Computed properties of Ir3NiGa2 (P-3m1)

Ir3NiGa2 was built from Rh3NiGa2 (P-3m1; itself a constructed crystal) by replacing Rh by Ir.

The geometry is from r2SCAN (VASP, 450 eV cutoff) under symmetry constraints. Values from PBEsol (VASP), the machine-learned potential PET-OMat-S and BEEF-vdW (VASP) follow a separate relaxation.

Computing times, on virtual CPUs of a shared AMD EPYC server
Method | k-points | One run
r2SCAN (VASP) | 11×11×8 | not given
r2SCAN (GPAW) | 11×11×8 | 3.6 min on 8 CPUs
PBEsol (VASP) | 11×11×8 | not given
BEEF-vdW (VASP) | 11×11×8 | not given
RPA@PBEsol (VASP) | n/a | not given
PET-OMat-S | n/a | under 1 s on 1 CPU
PBEsol+DMFT (w2dynamics) | 14×14×10 | not given
One run is the wall time to compute the 6-atom cell from scratch, at fixed geometry with those k-points, plus any analysis of its bands, orbitals and charges, which differs between methods. The RPA's time for a cell covers about twenty starts of its program, on the primitive cell and several k-meshes, which count as one run. DMFT's k-points and times are for primitive cells, which can have fewer atoms, and one run covers its bands and all the iterations of its loop.

The properties listed below are for a state with no moment on Ni. BEEF-vdW is a GGA with nonlocal correlation for dispersion forces, fitted with surface chemistry in mind. The density of states is a broadened average over interpolated bands, and can be 20% or more from the value at the Fermi level itself.

The crystal is trigonal (P-3m1). Its primitive cell in POSCAR format:
Ir3NiGa2
1.0
3.6646 2.1157 0
-3.6646 2.1157 0
0 0 5.1773
Ni Ga Ir
1 2 3
Direct
0 0 0
0.3333 0.6667 0.6856
0.6667 0.3333 0.3144
0 0 0.5
0.3333 0.6667 0.178
0.6667 0.3333 0.822

Property | Method and value
Formation energy (eV/atom) | r2SCAN gives −0.307, PBEsol gives −0.262, PET-OMat-S gives −0.251, BEEF-vdW gives −0.259
Volume per atom (Å³) | r2SCAN gives 13.38, PBEsol gives 13.25, PET-OMat-S gives 13.74, BEEF-vdW gives 13.86
Bulk modulus (GPa) | PET-OMat-S gives 229
Density of states at E_F (states/eV per atom) | r2SCAN gives 0.77, PBEsol gives 0.83, BEEF-vdW gives 0.86

It has no band gap in r2SCAN, and the states at the Fermi level are mainly Ir d and Ni d. Dynamical mean-field theory (PBEsol+DMFT in w2dynamics; U = 8.5 eV and J = 0.93 eV on Ni d) describes the paramagnet at 600 K. Such results depend on U and J. The paramagnet is a Fermi liquid. It has a mass enhancement of 1.4 and no large unscreened d moment.

At 0 K, PET-OMat-S finds no imaginary vibration in a supercell of 48 atoms. The RPA's numerical error is about 5 meV per atom in a crystal with a clear gap and 15 in one without (40 in a magnetic metal), or at times three times that, so it doesn't resolve smaller differences. Its formation energies count from magnetic elements whose own energies can be 0.1 to 0.2 eV per atom off. In RPA@PBEsol (VASP), at the r2SCAN geometry and so with some strain energy, this crystal's formation energy from the elements is −0.285 eV/atom.